Relaxed structures: KTa0.75Sb0.25O3/Sr0.5Ca0.5Sn0.25Ti0.75O3 on K0.5Ag0.5TaO3(001)

Each layer is strained to the substrate's lattice, and an alloy is one ordered cell. In a superlattice, the layers' middles were held while the interfaces relaxed.

Bulk KTa0.75Sb0.25O3, strained in its (001) plane, started from a⁻a⁻c⁻ tilts (KTa0.75Sb0.25O3), relaxed in r2SCAN:
{"group": "P4/mmm", "cell": {"a": 5.598, "c": 7.982}, "sites": [["K", "4i", 0, 0.5, 0.2497], ["O", "2g", 0, 0, 0.25], ["O", "2h", 0.5, 0.5, 0.2498], ["O", "4j", 0.25, 0.25, 0], ["O", "4k", 0.25, 0.25, 0.5], ["Sb", "1d", 0.5, 0.5, 0.5], ["Ta", "1a", 0, 0, 0], ["Ta", "1b", 0, 0, 0.5], ["Ta", "1c", 0.5, 0.5, 0]]}

A superlattice of the two layers (6 Ca, 11 K, 72 O, 3 Sb, 3 Sn, 7 Sr, 8 Ta and 10 Ti atoms), relaxed in r2SCAN:
120
Lattice="5.598 0 0 0 5.598 0 0.0331 0.0412 47.0665" pbc="T T T"
Ta 0.034 0.016 0.031
Ti 2.882 2.849 0.028
O 4.133 4.222 0.052
K 2.801 0.005 1.978
O 0.005 0.052 1.99
O 2.784 2.74 1.983
K 0.013 2.807 1.971
Ta 5.598 0.005 4.006
O 1.394 1.396 4.013
O 4.2 1.395 4.005
Sb 2.798 2.796 3.966
O 1.396 4.202 3.975
O 4.201 4.2 3.969
O 2.8 2.807 5.983
K 5.597 2.801 5.983
K 2.799 5.596 5.983
O 5.595 5.589 5.99
O 1.399 1.4 7.982
O 4.198 1.4 7.982
Ta 2.799 2.799 7.982
O 1.399 4.199 7.982
O 4.198 4.199 7.982
Ta 5.598 5.598 7.982
O 2.799 2.799 9.976
K 5.598 2.799 9.975
K 2.799 5.598 9.975
O 5.598 5.598 9.978
O 1.4 1.4 11.973
O 4.198 1.4 11.973
Sb 2.799 2.799 11.973
O 1.4 4.198 11.973
O 4.198 4.198 11.973
Ta 5.598 5.598 11.973
O 2.799 2.799 13.969
K 5.598 2.799 13.97
K 2.799 5.598 13.97
O 5.598 5.598 13.968
O 1.404 1.401 15.944
O 4.203 1.402 15.946
Ta 5.601 5.6 15.949
Ta 2.802 2.796 15.956
O 1.403 4.199 15.965
O 4.202 4.198 15.966
O 5.607 0.038 17.935
O 2.803 2.764 17.949
K 5.605 2.797 17.941
K 2.809 5.6 17.925
Sb 2.812 2.804 19.942
O 1.434 4.228 19.886
O 4.203 4.212 19.873
Ta 0.017 5.586 19.921
O 1.428 1.383 19.995
O 4.181 1.371 19.995
O 2.81 2.951 21.883
O 5.586 5.493 21.866
K 0.023 2.785 21.988
Sr 2.862 5.575 21.996
O 1.618 1.237 23.745
O 4.275 1.524 23.861
Sn 5.61 5.581 23.922
Ti 2.779 2.741 23.968
O 4.042 4.282 24.078
O 1.295 4.005 24.151
Ca 5.432 2.754 25.814
O 0.113 0.383 25.91
O 2.815 2.551 25.862
Sr 2.754 5.593 25.852
O 4.361 4.107 27.462
O 1.541 4.299 27.622
Ti 2.65 2.821 27.797
Ti 5.463 5.57 27.761
O 4.14 1.294 27.956
O 1.311 1.57 28.056
Ca 5.393 2.785 29.626
O 5.576 5.183 29.641
Sr 2.666 0.031 29.657
O 3.011 3.116 29.681
O 1.227 1.663 31.265
O 3.982 1.259 31.433
Ti 2.812 2.815 31.61
Sn 5.611 5.614 31.61
O 1.641 4.371 31.788
O 4.396 3.966 31.955
O 0.081 0.433 33.595
O 2.634 2.522 33.555
Ca 0.18 2.835 33.605
Sr 2.914 5.6 33.579
O 4.34 4.1 35.172
O 1.51 4.31 35.3
Ti 2.817 2.821 35.474
Ti 5.616 5.62 35.474
O 4.124 1.332 35.648
O 1.294 1.542 35.777
Ca 5.454 2.808 37.343
Sr 2.72 0.042 37.369
O 3 3.121 37.393
O 5.553 5.209 37.353
O 1.232 1.683 39.003
O 3.987 1.266 39.163
Ti 2.832 2.826 39.34
Sn 0.029 5.627 39.338
O 1.659 4.39 39.522
O 4.415 3.971 39.691
O 0.059 0.436 41.325
O 2.628 2.545 41.294
Ca 0.252 2.856 41.34
Sr 2.968 5.599 41.314
O 4.338 4.053 42.961
O 1.495 4.365 43.077
Ti 0.158 0.085 43.211
Ti 2.985 2.807 43.203
O 4.062 1.302 43.341
O 1.242 1.558 43.492
O 2.822 3.031 45.134
O 5.526 5.349 45.117
Sr 2.871 5.632 45.146
Ca 0.236 2.93 45.161
O 1.407 1.422 46.852
O 4.241 1.471 46.902
O 1.376 4.201 47.046
